Relaxed structures: R-3c Ga2O3(0001) on P63/mmc WS2(0001)

3 cells of Ga2O3(0001) on 7 of WS2(0001), with [1-100] along [5-4-10]; the film is strained by −2.9% and −2.9% in the plane and +2.3% along its normal. The learned potential PET-MAD placed the film on the substrate, for up to three pairs of terminations. DFT then relaxed up to 6 Å on each side of the interface, with the rest of the substrate held and the rest of the film rigid, and the same atoms of each slab alone.

The interface (48 Ga, 72 O, 56 S and 28 W atoms), relaxed in r2SCAN+rVV10:
204
Lattice="-1.5837 8.2292 0 -6.3348 -5.4861 0 0 0 56" pbc="T T F"
S -6.334 -1.83 7.555
S -3.166 -1.83 7.555
S -4.75 0.913 7.555
S -1.583 0.913 7.555
S -6.334 3.656 7.555
S -3.166 3.656 7.555
S -1.583 6.4 7.555
W -6.335 -3.659 9.116
W -4.752 -0.916 9.116
W -1.584 -0.916 9.116
W -6.335 1.827 9.116
W -3.168 1.827 9.116
W -4.752 4.57 9.116
W -1.584 4.57 9.116
S -6.335 -1.829 10.679
S -3.167 -1.829 10.679
S -4.751 0.914 10.679
S -1.584 0.914 10.679
S -6.335 3.657 10.679
S -3.167 3.657 10.679
S -1.584 6.4 10.679
S -6.335 -3.657 13.731
S -4.751 -0.914 13.731
S -1.584 -0.914 13.731
S -6.335 1.829 13.731
S -3.167 1.829 13.731
S -4.751 4.572 13.731
S -1.584 4.572 13.731
W -6.335 -1.829 15.293
W -3.167 -1.829 15.293
W -4.751 0.914 15.293
W -1.584 0.914 15.293
W -6.335 3.657 15.293
W -3.167 3.657 15.293
W -1.584 6.401 15.293
S -6.335 -3.657 16.855
S -4.751 -0.914 16.855
S -1.584 -0.914 16.855
S -6.335 1.829 16.855
S -3.167 1.829 16.855
S -4.751 4.572 16.855
S -1.584 4.572 16.855
S -6.335 -1.829 19.941
S -3.167 -1.829 19.941
S -4.751 0.914 19.941
S -1.584 0.914 19.941
S -6.335 3.657 19.941
S -3.167 3.657 19.941
S -1.584 6.401 19.941
W -6.335 -3.657 21.503
W -4.751 -0.914 21.503
W -1.584 -0.914 21.503
W -6.335 1.829 21.503
W -3.167 1.829 21.503
W -4.751 4.572 21.503
W -1.584 4.572 21.503
S -6.335 -1.829 23.065
S -3.167 -1.829 23.065
S -4.751 0.914 23.065
S -1.584 0.914 23.065
S -6.335 3.657 23.065
S -3.167 3.657 23.065
S -1.584 6.401 23.065
S -6.346 -3.66 26.147
S -6.341 1.824 26.143
S -1.596 4.567 26.146
S -4.752 -0.926 26.171
S -1.603 -0.92 26.174
S -3.178 1.824 26.152
S -4.762 4.579 26.164
W -6.354 -1.835 27.713
W -4.767 0.914 27.718
W -1.589 0.921 27.719
W -6.348 3.647 27.713
W -3.178 3.652 27.713
W -1.581 6.395 27.712
W -3.179 -1.84 27.751
S -6.338 -3.655 29.279
S -4.781 -0.915 29.289
S -1.562 -0.906 29.284
S -6.346 1.823 29.286
S -3.182 1.824 29.273
S -4.769 4.542 29.289
S -1.601 4.575 29.277
Ga -1.05 -0.387 31.929
Ga -5.729 -1.251 31.967
Ga -4.197 3.339 32.037
O -4.581 -2.564 32.211
O -2.752 -0.728 32.233
O -5.251 0.423 32.227
O -0.534 1.274 32.241
O -5.895 2.929 32.213
O -1.091 3.826 32.235
O -3.646 4.998 32.215
O -1.416 6.598 32.209
O -3.01 2.06 32.265
Ga -5.263 -4.011 33.177
Ga -3.661 0.579 33.203
Ga -2.052 5.132 33.181
Ga -3.131 -2.174 33.506
Ga -6.304 1.486 33.498
Ga -1.543 2.39 33.511
O -6.235 -2.885 34.524
O -4.145 -0.861 34.523
O -6.935 -0.047 34.521
O -2.192 0.868 34.54
O -4.661 1.697 34.529
O -7.304 2.8 34.522
O -2.553 3.718 34.521
O -5.346 4.516 34.508
O -3.065 6.266 34.517
Ga -5.774 -1.264 35.406
Ga -1.02 -0.349 35.402
Ga -4.185 3.31 35.409
Ga -5.242 -4.009 35.936
Ga -3.661 0.564 35.945
Ga -2.076 5.141 35.935
O -4.809 -2.386 36.808
O -2.471 -0.623 36.812
O -5.284 0.129 36.812
O -0.532 1.045 36.809
O -3.226 2.19 36.812
O -5.639 3.037 36.812
O -0.888 3.95 36.807
O -3.698 4.704 36.808
O -1.641 6.76 36.81
Ga -3.132 -2.177 37.669
Ga -6.299 1.48 37.669
Ga -1.548 2.394 37.669
Ga -5.771 -1.263 38.215
Ga -1.02 -0.349 38.215
Ga -4.188 3.309 38.215
O -6.436 -2.813 39.087
O -4.097 -1.062 39.086
O -6.782 0.088 39.086
O -2.031 1.002 39.086
O -4.852 1.759 39.087
O -7.265 2.595 39.086
O -2.513 3.51 39.086
O -5.198 4.659 39.086
O -3.269 6.331 39.087
Ga -5.244 -4.005 39.959
Ga -3.66 0.566 39.959
Ga -2.076 5.138 39.959
Ga -3.132 -2.177 40.503
Ga -6.3 1.481 40.503
Ga -1.549 2.395 40.503
O -4.76 -2.613 41.375
O -2.696 -0.549 41.376
O -5.108 0.289 41.376
O -0.357 1.203 41.376
O -3.176 1.959 41.375
O -5.863 3.108 41.376
O -1.112 4.022 41.376
O -3.525 4.861 41.376
O -1.592 6.531 41.375
Ga -5.771 -1.263 42.246
Ga -1.02 -0.349 42.246
Ga -4.188 3.309 42.246
Ga -5.244 -4.006 42.792
Ga -3.66 0.566 42.792
Ga -2.076 5.138 42.792
O -6.254 -2.655 43.663
O -4.324 -0.984 43.664
O -6.737 -0.148 43.663
O -1.986 0.767 43.663
O -4.67 1.916 43.663
O -7.492 2.673 43.664
O -2.741 3.588 43.664
O -5.153 4.424 43.663
O -3.086 6.488 43.663
Ga -3.132 -2.176 44.536
Ga -6.3 1.481 44.536
Ga -1.549 2.395 44.536
Ga -5.772 -1.263 45.071
Ga -1.021 -0.348 45.071
Ga -4.189 3.309 45.071
O -4.604 -2.473 45.956
O -2.652 -0.754 45.956
O -5.31 0.353 45.959
O -0.559 1.267 45.959
O -3.02 2.099 45.956
O -5.819 2.903 45.956
O -1.068 3.818 45.956
O -3.726 4.924 45.959
O -1.436 6.67 45.956
Ga -5.245 -4.006 46.982
Ga -3.661 0.565 46.982
Ga -2.077 5.137 46.982
Ga -3.133 -2.177 47.305
Ga -6.301 1.48 47.305
Ga -1.549 2.395 47.305
O -6.285 -2.928 48.26
O -4.073 -0.874 48.262
O -6.959 0.014 48.26
O -2.208 0.928 48.26
O -4.702 1.644 48.26
O -7.24 2.783 48.262
O -2.489 3.698 48.262
O -5.375 4.585 48.26
O -3.118 6.216 48.26
Ga -5.772 -1.262 48.465
Ga -1.021 -0.348 48.465
Ga -4.188 3.31 48.465

The strained slab of R-3c Ga2O3(0001) alone (48 Ga and 72 O atoms), relaxed in r2SCAN+rVV10:
120
Lattice="-1.5837 8.2292 0 -6.3348 -5.4861 0 0 0 30.24" pbc="T T F"
Ga -5.774 -1.263 6.921
Ga -1.022 -0.348 6.921
Ga -4.19 3.309 6.921
O -4.587 -2.543 7.095
O -2.724 -0.737 7.095
O -5.258 0.405 7.094
O -0.507 1.319 7.094
O -3.003 2.029 7.095
O -5.891 2.921 7.095
O -1.14 3.835 7.095
O -3.674 4.976 7.094
O -1.42 6.601 7.095
Ga -5.246 -4.006 8.052
Ga -3.662 0.566 8.053
Ga -2.078 5.137 8.053
Ga -3.134 -2.178 8.374
Ga -6.301 1.48 8.374
Ga -1.55 2.394 8.374
O -6.237 -2.876 9.395
O -4.145 -0.858 9.396
O -6.938 -0.055 9.396
O -2.187 0.859 9.395
O -4.653 1.696 9.396
O -7.312 2.799 9.396
O -2.561 3.714 9.395
O -5.355 4.516 9.395
O -3.069 6.268 9.396
Ga -5.774 -1.263 10.292
Ga -1.022 -0.349 10.292
Ga -4.19 3.309 10.292
Ga -5.246 -4.006 10.814
Ga -3.662 0.566 10.814
Ga -2.079 5.137 10.814
O -4.811 -2.383 11.691
O -2.474 -0.623 11.691
O -5.286 0.131 11.691
O -0.535 1.045 11.691
O -3.227 2.189 11.691
O -5.641 3.035 11.691
O -0.89 3.949 11.691
O -3.702 4.702 11.691
O -1.643 6.761 11.691
Ga -3.134 -2.177 12.557
Ga -6.302 1.48 12.557
Ga -1.55 2.394 12.557
Ga -5.774 -1.263 13.103
Ga -1.023 -0.349 13.103
Ga -4.19 3.309 13.103
O -6.438 -2.813 13.974
O -4.099 -1.062 13.973
O -6.784 0.087 13.974
O -2.033 1.002 13.974
O -4.855 1.759 13.974
O -7.267 2.595 13.973
O -2.516 3.51 13.973
O -5.2 4.659 13.974
O -3.271 6.331 13.974
Ga -5.246 -4.005 14.847
Ga -3.663 0.566 14.847
Ga -2.079 5.138 14.847
Ga -3.135 -2.177 15.391
Ga -6.302 1.48 15.391
Ga -1.551 2.395 15.391
O -4.762 -2.613 16.263
O -2.698 -0.549 16.264
O -5.111 0.289 16.264
O -0.359 1.203 16.264
O -3.179 1.959 16.263
O -5.866 3.108 16.264
O -1.115 4.022 16.264
O -3.527 4.861 16.264
O -1.595 6.531 16.263
Ga -5.774 -1.263 17.134
Ga -1.023 -0.349 17.134
Ga -4.19 3.309 17.134
Ga -5.246 -4.006 17.68
Ga -3.662 0.566 17.68
Ga -2.078 5.137 17.68
O -6.256 -2.655 18.551
O -4.327 -0.984 18.551
O -6.739 -0.148 18.55
O -1.988 0.766 18.55
O -4.672 1.916 18.551
O -7.494 2.673 18.551
O -2.743 3.588 18.551
O -5.155 4.424 18.55
O -3.089 6.488 18.551
Ga -3.135 -2.176 19.424
Ga -6.302 1.481 19.424
Ga -1.551 2.395 19.424
Ga -5.774 -1.263 19.959
Ga -1.023 -0.348 19.959
Ga -4.191 3.309 19.959
O -4.606 -2.473 20.843
O -2.654 -0.754 20.844
O -5.312 0.352 20.846
O -0.561 1.267 20.846
O -3.022 2.098 20.843
O -5.822 2.903 20.844
O -1.07 3.818 20.844
O -3.729 4.924 20.846
O -1.439 6.67 20.843
Ga -5.247 -4.006 21.87
Ga -3.663 0.565 21.87
Ga -2.08 5.137 21.87
Ga -3.135 -2.177 22.193
Ga -6.303 1.48 22.193
Ga -1.552 2.395 22.193
O -6.287 -2.928 23.147
O -4.075 -0.874 23.15
O -6.961 0.014 23.147
O -2.21 0.928 23.147
O -4.704 1.644 23.147
O -7.242 2.783 23.15
O -2.491 3.698 23.15
O -5.378 4.585 23.147
O -3.12 6.216 23.147
Ga -5.774 -1.262 23.353
Ga -1.023 -0.348 23.353
Ga -4.191 3.31 23.353
